Relaxed crystal structures

Ca7Cu17O24 (Pmm2), relaxed in r2SCAN+U:
{"group": "Pmm2", "cell": {"a": 10.041, "b": 16.171, "c": 3.472}, "sites": [["Ca", "1a", 0, 0, 0], ["Ca", "2g", 0, 0.2517, 0.0246], ["Ca", "2h", 0.5, 0.128, 0.2935], ["Ca", "2h", 0.5, 0.3772, 0.3277], ["Cu", "1b", 0, 0.5, 0.1072], ["Cu", "2e", 0.3342, 0, 0.804], ["Cu", "2f", 0.3248, 0.5, 0.8357], ["Cu", "4i", 0.1584, 0.3796, 0.52], ["Cu", "4i", 0.1671, 0.1259, 0.5052], ["Cu", "4i", 0.3293, 0.2528, 0.8058], ["O", "1c", 0.5, 0, 0.0609], ["O", "1d", 0.5, 0.5, 0.0374], ["O", "2e", 0.1704, 0, 0.5307], ["O", "2f", 0.1495, 0.5, 0.6302], ["O", "2g", 0, 0.1244, 0.2589], ["O", "2g", 0, 0.385, 0.2063], ["O", "2h", 0.5, 0.2544, 0.0372], ["O", "4i", 0.1633, 0.2528, 0.5363], ["O", "4i", 0.3249, 0.3767, 0.7907], ["O", "4i", 0.3321, 0.127, 0.7726]]}

CaCu2O3 (Pmmn), relaxed in r2SCAN+U:
{"group": "Pmmn", "origin": 1, "cell": {"a": 10.15, "b": 4.067, "c": 3.513}, "sites": [["Ca", "2a", 0, 0, 0.8688], ["Cu", "4f", 0.3336, 0, 0.6385], ["O", "2b", 0, 0.5, 0.1221], ["O", "4f", 0.1666, 0, 0.3941]]}

YCuO3 (P63/mmc), relaxed in r2SCAN+U:
{"group": "P6_3/mmc", "cell": {"a": 3.634, "c": 10.715}, "sites": [["Y", "2a", 0, 0, 0], ["Cu", "2c", "1/3", "2/3", 0.25], ["O", "2b", 0, 0, 0.25], ["O", "4f", "1/3", "2/3", 0.0833]]}

CuScO3 (P63/mmc), relaxed in r2SCAN+U:
{"group": "P6_3/mmc", "cell": {"a": 3.411, "c": 10.661}, "sites": [["Sc", "2a", 0, 0, 0], ["Cu", "2c", "1/3", "2/3", 0.25], ["O", "2b", 0, 0, 0.25], ["O", "4f", "1/3", "2/3", 0.0807]]}

Y2Cu2O5 (Pm), relaxed in r2SCAN+U:
{"group": "Pm", "cell": {"a": 6.141, "b": 3.589, "c": 5.966, "beta": 107.77}, "sites": [["Y", "1a", 0.5, 0, 0.495], ["Y", "1b", 0.0144, 0.5, 0.556], ["Cu", "1a", 0.041, 0, 0.0235], ["Cu", "1b", 0.4725, 0.5, 0.0075], ["O", "1b", 0.1542, 0.5, 0.9806], ["O", "1a", 0.1116, 0, 0.3571], ["O", "1a", 0.8662, 0, 0.6994], ["O", "1b", 0.6249, 0.5, 0.3223], ["O", "1b", 0.4146, 0.5, 0.6887]]}

La2Cu2O5 (Pm), relaxed in r2SCAN+U:
{"group": "Pm", "cell": {"a": 6.684, "b": 3.838, "c": 6.039, "beta": 109.6}, "sites": [["La", "1a", 0.5, 0, 0.495], ["La", "1b", 0.004, 0.5, 0.5121], ["Cu", "1a", 0.0526, 0, -0.0049], ["Cu", "1b", 0.4362, 0.5, -0.0029], ["O", "1b", 0.1427, 0.5, 0.9635], ["O", "1a", 0.1149, 0, 0.3258], ["O", "1a", 0.8734, 0, 0.6748], ["O", "1b", 0.6073, 0.5, 0.3047], ["O", "1b", 0.4037, 0.5, 0.6837]]}

CuVO3 (C2/m), relaxed in r2SCAN+U:
{"group": "C2/m", "cell": {"a": 9.498, "b": 3.549, "c": 7.07, "beta": 93.03}, "sites": [["Cu", "4i", 0.1451, 0, 0.4035], ["V", "4i", 0.8598, 0, 0.1218], ["O", "4i", 0.0351, 0, 0.1768], ["O", "4i", 0.7896, 0, 0.3373], ["O", "4i", 0.6742, 0, 0.9465]]}

CuVO3 (R-3), relaxed in r2SCAN+U:
{"group": "R-3", "cell": {"a": 4.944, "c": 14.299}, "sites": [["Cu", "6c", 0, 0, 0.1408], ["V", "6c", 0, 0, 0.3555], ["O", "18f", 0.0061, 0.3734, 0.9254]]}

BiCuO2 (C2/m), relaxed in r2SCAN:
{"group": "C2/m", "cell": {"a": 11.322, "b": 4.439, "c": 5.571, "beta": 98.78}, "sites": [["Cu", "2a", 0, 0, 0], ["Cu", "2c", 0, 0, 0.5], ["Bi", "4i", 0.2872, 0, 0.2419], ["O", "4i", 0.1042, 0, 0.2839], ["O", "4i", 0.2421, 0, 0.8619]]}

BiCuO2 (P21/m), relaxed in r2SCAN+U:
{"group": "P2_1/m", "cell": {"a": 4.229, "b": 5.857, "c": 5.75, "beta": 106.25}, "sites": [["Bi", "2e", 0.1633, 0.25, 0.8921], ["Cu", "2d", 0.5, 0, 0.5], ["O", "4f", 0.2768, -0.0061, 0.1781]]}

BiCuO2 (P21/m), relaxed in r2SCAN:
{"group": "P2_1/m", "cell": {"a": 6.061, "b": 3.574, "c": 6.701, "beta": 117.21}, "sites": [["Bi", "2e", 0.0768, 0.25, 0.2665], ["Cu", "2e", 0.4693, 0.25, 0.8386], ["O", "2e", 0.1309, 0.25, 0.6995], ["O", "2e", 0.8, 0.25, 0.9198]]}

BiCuO2 (P21/m), relaxed in r2SCAN+U:
{"group": "P2_1/m", "cell": {"a": 6.091, "b": 3.566, "c": 6.702, "beta": 116.97}, "sites": [["Bi", "2e", 0.075, 0.25, 0.2654], ["Cu", "2e", 0.4696, 0.25, 0.8416], ["O", "2e", 0.13, 0.25, 0.6989], ["O", "2e", 0.8012, 0.25, 0.9213]]}

CuInO2 (R-3m), relaxed in r2SCAN:
{"group": "R-3m", "cell": {"a": 3.307, "c": 17.318}, "sites": [["Cu", "3a", 0, 0, 0], ["In", "3b", 0, 0, 0.5], ["O", "6c", 0, 0, 0.1056]]}

YCuO2 (R-3m), relaxed in r2SCAN+U:
{"group": "R-3m", "cell": {"a": 3.524, "c": 17.129}, "sites": [["Cu", "3a", 0, 0, 0], ["Y", "3b", 0, 0, 0.5], ["O", "6c", 0, 0, 0.1065]]}
